Relaxed structures from a DFT study of Ti(CH3CH(CH3)O)2(NH) adsorbed on N/Ti-terminated TiN(100)

They can include metastable forms and reference structures, such as a clean host or a free molecule. Learned potentials proposed many of the starting structures, and made any amorphous part.

A slab (C6H15N61O2Ti61), relaxed in rev-vdW-DF2 with the first 60 atoms held:
145
Lattice="12.3329 0 0 -5.8037 10.882 0 0 0 25" pbc="T T F"
N 0.01 0 6
Ti 7.627 0.363 6
N 2.912 0.726 6
Ti 10.529 1.088 6
N 5.814 1.451 6
Ti 1.098 1.814 6
N 8.716 2.176 6
Ti 4 2.539 6
N -0.715 2.902 6
Ti 6.902 3.265 6
N 2.186 3.627 6
Ti 9.804 3.99 6
N 5.088 4.353 6
Ti 0.373 4.715 6
N 7.99 5.078 6
Ti 3.275 5.441 6
N -1.441 5.804 6
Ti 6.177 6.167 6
N 1.461 6.529 6
Ti -3.255 6.892 6
N 4.363 7.255 6
Ti -0.353 7.617 6
N 7.265 7.98 6
Ti 2.549 8.343 6
N -2.166 8.706 6
Ti 5.451 9.068 6
N 0.736 9.431 6
Ti -3.98 9.794 6
N 3.637 10.156 6
Ti -1.078 10.519 6
Ti 0.01 0 8.115
N 7.627 0.363 8.115
Ti 2.912 0.726 8.115
N 10.529 1.088 8.115
Ti 5.814 1.451 8.115
N 1.098 1.814 8.115
Ti 8.716 2.176 8.115
N 4 2.539 8.115
Ti -0.715 2.902 8.115
N 6.902 3.265 8.115
Ti 2.186 3.627 8.115
N 9.804 3.99 8.115
Ti 5.088 4.353 8.115
N 0.373 4.715 8.115
Ti 7.99 5.078 8.115
N 3.275 5.441 8.115
Ti -1.441 5.804 8.115
N 6.177 6.167 8.115
Ti 1.461 6.529 8.115
N -3.255 6.892 8.115
Ti 4.363 7.255 8.115
N -0.353 7.617 8.115
Ti 7.265 7.98 8.115
N 2.549 8.343 8.115
Ti -2.166 8.706 8.115
N 5.451 9.068 8.115
Ti 0.736 9.431 8.115
N -3.98 9.794 8.115
Ti 3.637 10.156 8.115
N -1.078 10.519 8.115
N 0.014 0.011 10.248
Ti 7.635 0.364 10.214
N 2.912 0.724 10.244
Ti 10.531 1.087 10.216
N 5.812 1.451 10.243
Ti 1.12 1.846 10.239
N 8.72 2.175 10.242
Ti 3.983 2.552 10.214
N -0.713 2.906 10.248
Ti 6.907 3.264 10.219
Ti 9.804 3.989 10.222
Ti 0.404 4.721 10.225
N 7.991 5.079 10.241
N -1.438 5.802 10.243
Ti 6.172 6.167 10.225
Ti -3.259 6.896 10.217
Ti -0.332 7.604 10.236
N 7.263 7.982 10.239
Ti 2.546 8.327 10.219
N -2.162 8.703 10.245
Ti 5.45 9.065 10.22
N 0.737 9.432 10.242
Ti -3.987 9.793 10.215
N 3.639 10.153 10.243
Ti -1.08 10.517 10.215
N 2.189 3.626 10.265
N 5.082 4.354 10.261
N 1.459 6.532 10.255
N 4.356 7.245 10.258
Ti 3.238 5.428 10.373
Ti 0.013 0.002 12.236
Ti 2.922 0.71 12.234
Ti 5.82 1.433 12.229
Ti 8.716 2.18 12.237
Ti -0.729 2.901 12.239
Ti 8 5.085 12.235
Ti -1.461 5.8 12.23
Ti 7.281 7.98 12.234
Ti -2.163 8.706 12.235
Ti 0.738 9.45 12.23
Ti 3.633 10.175 12.232
N 4.029 2.511 12.331
Ti 5.15 4.311 12.258
N 0.343 4.711 12.331
Ti 4.403 7.316 12.253
N 7.633 0.365 12.391
N 10.528 1.09 12.386
N 1.083 1.783 12.39
N 6.905 3.263 12.395
N 9.803 3.99 12.393
N 6.188 6.171 12.382
Ti 1.405 6.569 12.378
N -3.255 6.895 12.394
N -0.377 7.635 12.379
N 2.559 8.37 12.352
N 5.456 9.075 12.395
N -3.978 9.792 12.387
N -1.076 10.52 12.392
Ti 2.158 3.566 12.461
N 3.281 5.45 12.512
N 2.3 3.672 14.504
Ti 3.014 5.364 14.485
O 1.494 6.579 14.473
H -0.984 5.534 14.792
H 6.872 5.267 14.898
H 6.062 7.695 14.983
H -0.029 7.826 15.008
H 2.251 2.872 15.139
C 0.522 6.971 15.447
C -0.46 5.838 15.715
O 4.338 5.752 15.673
C 6.653 5.16 15.974
H 0.069 4.949 16.091
C 5.867 7.567 16.061
H 6.365 4.117 16.166
H 5.033 8.229 16.337
H -1.22 6.149 16.448
C 5.521 6.111 16.355
H 7.567 5.387 16.543
H 1.945 8.24 16.476
H 6.763 7.881 16.618
C 1.235 7.434 16.712
H 1.797 6.603 17.167
H 5.318 6.005 17.44
H 0.511 7.809 17.45

A slab (C6H15N61O2Ti61), relaxed in rev-vdW-DF2 with the first 60 atoms held:
145
Lattice="12.3329 0 0 -5.8037 10.882 0 0 0 25" pbc="T T F"
N 0.01 0 6
Ti 7.627 0.363 6
N 2.912 0.726 6
Ti 10.529 1.088 6
N 5.814 1.451 6
Ti 1.098 1.814 6
N 8.716 2.176 6
Ti 4 2.539 6
N -0.715 2.902 6
Ti 6.902 3.265 6
N 2.186 3.627 6
Ti 9.804 3.99 6
N 5.088 4.353 6
Ti 0.373 4.715 6
N 7.99 5.078 6
Ti 3.275 5.441 6
N -1.441 5.804 6
Ti 6.177 6.167 6
N 1.461 6.529 6
Ti -3.255 6.892 6
N 4.363 7.255 6
Ti -0.353 7.617 6
N 7.265 7.98 6
Ti 2.549 8.343 6
N -2.166 8.706 6
Ti 5.451 9.068 6
N 0.736 9.431 6
Ti -3.98 9.794 6
N 3.637 10.156 6
Ti -1.078 10.519 6
Ti 0.01 0 8.115
N 7.627 0.363 8.115
Ti 2.912 0.726 8.115
N 10.529 1.088 8.115
Ti 5.814 1.451 8.115
N 1.098 1.814 8.115
Ti 8.716 2.176 8.115
N 4 2.539 8.115
Ti -0.715 2.902 8.115
N 6.902 3.265 8.115
Ti 2.186 3.627 8.115
N 9.804 3.99 8.115
Ti 5.088 4.353 8.115
N 0.373 4.715 8.115
Ti 7.99 5.078 8.115
N 3.275 5.441 8.115
Ti -1.441 5.804 8.115
N 6.177 6.167 8.115
Ti 1.461 6.529 8.115
N -3.255 6.892 8.115
Ti 4.363 7.255 8.115
N -0.353 7.617 8.115
Ti 7.265 7.98 8.115
N 2.549 8.343 8.115
Ti -2.166 8.706 8.115
N 5.451 9.068 8.115
Ti 0.736 9.431 8.115
N -3.98 9.794 8.115
Ti 3.637 10.156 8.115
N -1.078 10.519 8.115
Ti 7.624 0.358 10.213
N 2.909 0.72 10.242
Ti 10.531 1.091 10.216
N 5.815 1.454 10.24
Ti 1.103 1.815 10.215
N 8.716 2.175 10.244
Ti 4.002 2.543 10.215
N -0.72 2.904 10.245
Ti 6.914 3.284 10.215
N 2.189 3.63 10.242
Ti 9.781 4.004 10.235
N 5.096 4.364 10.25
Ti 0.372 4.71 10.216
Ti 3.286 5.455 10.225
N 1.461 6.528 10.244
Ti -3.283 6.879 10.234
Ti -0.351 7.618 10.218
N 7.268 7.986 10.239
Ti 2.565 8.333 10.239
N -2.167 8.7 10.242
Ti 5.454 9.041 10.232
N 0.738 9.428 10.243
Ti -3.992 9.773 10.237
N 3.641 10.155 10.246
Ti -1.08 10.521 10.212
N -5.797 10.88 10.241
N 7.985 5.077 10.281
N -1.445 5.805 10.251
Ti 6.198 6.191 10.342
N 4.365 7.251 10.265
Ti 0.001 0.028 12.23
Ti 2.916 0.732 12.23
Ti 5.818 1.427 12.228
Ti 8.713 2.157 12.233
Ti -0.722 2.907 12.236
Ti 2.171 3.623 12.232
Ti 5.055 4.277 12.24
Ti -1.434 5.809 12.243
Ti 1.443 6.517 12.236
Ti -2.134 8.715 12.23
Ti 0.744 9.426 12.235
Ti 3.64 10.172 12.236
N 6.891 3.226 12.328
Ti 7.311 8.07 12.343
N 7.625 0.36 12.393
N 10.528 1.09 12.391
N 1.096 1.817 12.39
N 4 2.534 12.399
N 9.814 3.979 12.414
N 0.373 4.712 12.394
N 3.259 5.421 12.358
N 6.179 6.189 12.411
N -3.224 6.901 12.353
Ti 4.291 7.282 12.366
N -0.352 7.616 12.393
N 2.533 8.348 12.409
N 5.442 9.098 12.359
N -3.95 9.839 12.359
N -1.072 10.518 12.387
Ti 8.038 5.022 12.46
Ti 6.374 6.423 14.334
O 4.501 6.913 14.545
O 7.333 8.083 14.48
N 7.542 5.039 14.559
H -3.058 8.718 14.75
H -4.596 10.67 14.886
H 2.552 6.431 14.957
H 7.91 4.259 15.108
H 2.832 8.901 15.095
C -4 8.632 15.337
C 3.434 6.859 15.482
C -4.437 10.027 15.765
C 3.095 8.267 15.955
H 4.053 4.925 16.25
H -3.447 6.715 16.181
H 6.953 9.969 16.331
H -3.672 10.499 16.4
C -3.736 7.717 16.525
H 3.96 8.714 16.47
C 3.808 5.929 16.63
H 2.24 8.252 16.649
H 7.69 7.628 17.148
H 4.684 6.325 17.172
H -2.933 8.13 17.154
H 2.98 5.833 17.348

A slab (C6H15N61O2Ti61), relaxed in rev-vdW-DF2 with the first 60 atoms held:
145
Lattice="12.3329 0 0 -5.8037 10.882 0 0 0 25" pbc="T T F"
N 0.01 0 6
Ti 7.627 0.363 6
N 2.912 0.726 6
Ti 10.529 1.088 6
N 5.814 1.451 6
Ti 1.098 1.814 6
N 8.716 2.176 6
Ti 4 2.539 6
N -0.715 2.902 6
Ti 6.902 3.265 6
N 2.186 3.627 6
Ti 9.804 3.99 6
N 5.088 4.353 6
Ti 0.373 4.715 6
N 7.99 5.078 6
Ti 3.275 5.441 6
N -1.441 5.804 6
Ti 6.177 6.167 6
N 1.461 6.529 6
Ti -3.255 6.892 6
N 4.363 7.255 6
Ti -0.353 7.617 6
N 7.265 7.98 6
Ti 2.549 8.343 6
N -2.166 8.706 6
Ti 5.451 9.068 6
N 0.736 9.431 6
Ti -3.98 9.794 6
N 3.637 10.156 6
Ti -1.078 10.519 6
Ti 0.01 0 8.115
N 7.627 0.363 8.115
Ti 2.912 0.726 8.115
N 10.529 1.088 8.115
Ti 5.814 1.451 8.115
N 1.098 1.814 8.115
Ti 8.716 2.176 8.115
N 4 2.539 8.115
Ti -0.715 2.902 8.115
N 6.902 3.265 8.115
Ti 2.186 3.627 8.115
N 9.804 3.99 8.115
Ti 5.088 4.353 8.115
N 0.373 4.715 8.115
Ti 7.99 5.078 8.115
N 3.275 5.441 8.115
Ti -1.441 5.804 8.115
N 6.177 6.167 8.115
Ti 1.461 6.529 8.115
N -3.255 6.892 8.115
Ti 4.363 7.255 8.115
N -0.353 7.617 8.115
Ti 7.265 7.98 8.115
N 2.549 8.343 8.115
Ti -2.166 8.706 8.115
N 5.451 9.068 8.115
Ti 0.736 9.431 8.115
N -3.98 9.794 8.115
Ti 3.637 10.156 8.115
N -1.078 10.519 8.115
Ti 7.64 0.378 10.22
N 2.91 0.726 10.245
N 5.814 1.45 10.245
Ti 1.072 1.803 10.225
Ti 4.002 2.54 10.219
Ti 6.921 3.254 10.239
N 2.186 3.624 10.245
Ti 9.806 3.962 10.225
N 5.091 4.35 10.244
Ti 0.356 4.688 10.239
N 7.992 5.077 10.244
Ti 3.273 5.445 10.211
N -1.444 5.802 10.245
Ti 6.171 6.164 10.216
N 1.457 6.522 10.245
Ti -3.255 6.893 10.22
N 4.363 7.258 10.241
Ti -0.348 7.618 10.212
N 7.263 7.98 10.245
Ti 2.552 8.348 10.216
N -2.17 8.706 10.245
Ti 5.459 9.086 10.22
N 0.739 9.433 10.241
Ti -3.998 9.805 10.239
N 3.645 10.169 10.248
Ti -1.077 10.513 10.214
N 0.007 0 10.266
N 8.717 2.174 10.268
N -0.714 2.905 10.251
Ti 10.546 1.117 10.37
Ti 2.926 0.728 12.233
Ti 5.801 1.441 12.235
Ti 2.213 3.63 12.233
Ti 5.092 4.348 12.235
Ti 7.989 5.091 12.234
Ti -1.45 5.829 12.234
Ti 1.461 6.528 12.233
Ti 4.367 7.237 12.231
Ti 7.262 7.964 12.235
Ti -2.172 8.707 12.237
Ti 0.718 9.426 12.231
Ti 3.596 10.087 12.236
N 1.137 1.814 12.328
N 9.785 4.024 12.328
N 7.611 0.339 12.355
Ti 8.658 2.195 12.39
N 4.001 2.537 12.394
Ti -0.665 2.991 12.402
N 6.884 3.267 12.401
N 0.4 4.761 12.384
N 3.281 5.44 12.384
N 6.173 6.164 12.394
N -3.256 6.892 12.394
N -0.356 7.622 12.385
N 2.546 8.337 12.395
N 5.438 9.043 12.354
N -3.969 9.782 12.404
N -1.078 10.514 12.393
Ti -5.751 10.844 12.383
N 10.536 1.098 12.456
Ti 10.737 1.411 14.383
O 8.836 1.877 14.545
N -0.683 2.956 14.499
O 6.229 10.838 14.551
H 7.745 4.408 14.755
H 2.24 0.752 14.886
H -0.183 3.693 14.998
H -4.722 9.435 15.108
H 7.008 2.181 15.42
C -5.19 10.347 15.532
C 8.07 2.44 15.61
C 8.213 3.958 15.646
H 9.278 4.237 15.667
C 1.708 0.487 15.814
H 1.274 1.415 16.218
H 2.442 0.087 16.53
H 7.707 4.378 16.529
H 5.58 9.24 16.548
C 6.371 9.965 16.79
H 8.43 0.703 16.861
C 8.511 1.799 16.922
H 9.559 2.069 17.142
H 5.904 10.859 17.239
H 7.037 9.518 17.542
H 7.893 2.145 17.764

A slab (C6H15N61O2Ti61), relaxed in rev-vdW-DF2 with the first 60 atoms held:
145
Lattice="12.3329 0 0 -5.8037 10.882 0 0 0 25" pbc="T T F"
N 0.01 0 6
Ti 7.627 0.363 6
N 2.912 0.726 6
Ti 10.529 1.088 6
N 5.814 1.451 6
Ti 1.098 1.814 6
N 8.716 2.176 6
Ti 4 2.539 6
N -0.715 2.902 6
Ti 6.902 3.265 6
N 2.186 3.627 6
Ti 9.804 3.99 6
N 5.088 4.353 6
Ti 0.373 4.715 6
N 7.99 5.078 6
Ti 3.275 5.441 6
N -1.441 5.804 6
Ti 6.177 6.167 6
N 1.461 6.529 6
Ti -3.255 6.892 6
N 4.363 7.255 6
Ti -0.353 7.617 6
N 7.265 7.98 6
Ti 2.549 8.343 6
N -2.166 8.706 6
Ti 5.451 9.068 6
N 0.736 9.431 6
Ti -3.98 9.794 6
N 3.637 10.156 6
Ti -1.078 10.519 6
Ti 0.01 0 8.115
N 7.627 0.363 8.115
Ti 2.912 0.726 8.115
N 10.529 1.088 8.115
Ti 5.814 1.451 8.115
N 1.098 1.814 8.115
Ti 8.716 2.176 8.115
N 4 2.539 8.115
Ti -0.715 2.902 8.115
N 6.902 3.265 8.115
Ti 2.186 3.627 8.115
N 9.804 3.99 8.115
Ti 5.088 4.353 8.115
N 0.373 4.715 8.115
Ti 7.99 5.078 8.115
N 3.275 5.441 8.115
Ti -1.441 5.804 8.115
N 6.177 6.167 8.115
Ti 1.461 6.529 8.115
N -3.255 6.892 8.115
Ti 4.363 7.255 8.115
N -0.353 7.617 8.115
Ti 7.265 7.98 8.115
N 2.549 8.343 8.115
Ti -2.166 8.706 8.115
N 5.451 9.068 8.115
Ti 0.736 9.431 8.115
N -3.98 9.794 8.115
Ti 3.637 10.156 8.115
N -1.078 10.519 8.115
Ti 7.627 0.362 10.219
Ti 10.558 1.101 10.231
N 5.814 1.452 10.243
N 8.719 2.176 10.249
Ti 3.989 2.525 10.225
Ti 6.902 3.27 10.215
N 2.179 3.616 10.25
Ti 9.827 3.977 10.235
N 5.085 4.35 10.241
Ti 0.361 4.696 10.216
N 7.995 5.076 10.244
Ti 3.273 5.438 10.216
N -1.441 5.805 10.244
Ti 6.172 6.165 10.214
N 1.46 6.526 10.24
Ti -3.256 6.888 10.215
N 4.367 7.26 10.244
Ti -0.349 7.621 10.214
N 7.268 7.982 10.243
Ti 2.552 8.341 10.212
N -2.17 8.707 10.246
Ti 5.463 9.089 10.239
N 0.734 9.434 10.243
Ti -3.983 9.821 10.231
N 3.638 10.162 10.239
Ti -1.094 10.53 10.238
N -5.796 10.876 10.24
N 2.909 0.729 10.265
Ti 1.075 1.789 10.343
N -0.711 2.903 10.281
Ti 5.833 1.463 12.235
Ti 8.708 2.173 12.239
Ti 2.22 3.705 12.239
Ti 5.104 4.356 12.231
Ti 7.997 5.073 12.235
Ti -1.437 5.822 12.234
Ti 1.457 6.553 12.229
Ti 4.361 7.248 12.233
Ti 7.275 7.953 12.232
Ti -2.167 8.689 12.236
Ti 0.727 9.436 12.235
Ti 3.605 10.147 12.229
N 10.5 1.085 12.341
N 0.384 4.753 12.331
N 7.627 0.365 12.393
Ti 2.985 0.696 12.363
N 1.095 1.792 12.413
N 4.015 2.559 12.356
N 6.901 3.269 12.393
N 9.793 4.001 12.416
N 3.276 5.446 12.4
N 6.18 6.162 12.388
N -3.254 6.891 12.391
N -0.35 7.619 12.393
N 2.544 8.345 12.387
N 5.422 9.022 12.371
N -3.969 9.763 12.355
N -1.061 10.514 12.409
Ti 6.482 10.799 12.351
Ti -0.763 2.954 12.465
Ti 0.91 1.556 14.336
O 6.493 10.77 14.456
O 2.784 1.078 14.557
N -0.284 2.919 14.572
H 3.766 10.817 14.73
H 4.715 1.685 14.882
H 5.521 9.074 15.029
H -0.688 3.676 15.127
H -1.238 10.084 15.111
C 5.705 10.089 15.434
C 3.878 1.225 15.453
C 4.371 10.79 15.652
H 10.339 0.953 15.956
C -1.486 10.739 15.96
H 3.181 3.15 16.177
H 3.784 10.27 16.424
H -4.853 9.494 16.525
H -2.295 10.27 16.543
C 3.494 2.175 16.582
H -0.597 10.829 16.602
C 6.511 9.974 16.722
H 0.166 0.092 17.152
H 2.661 1.753 17.17
H 4.341 2.341 17.264
H 5.97 9.378 17.472
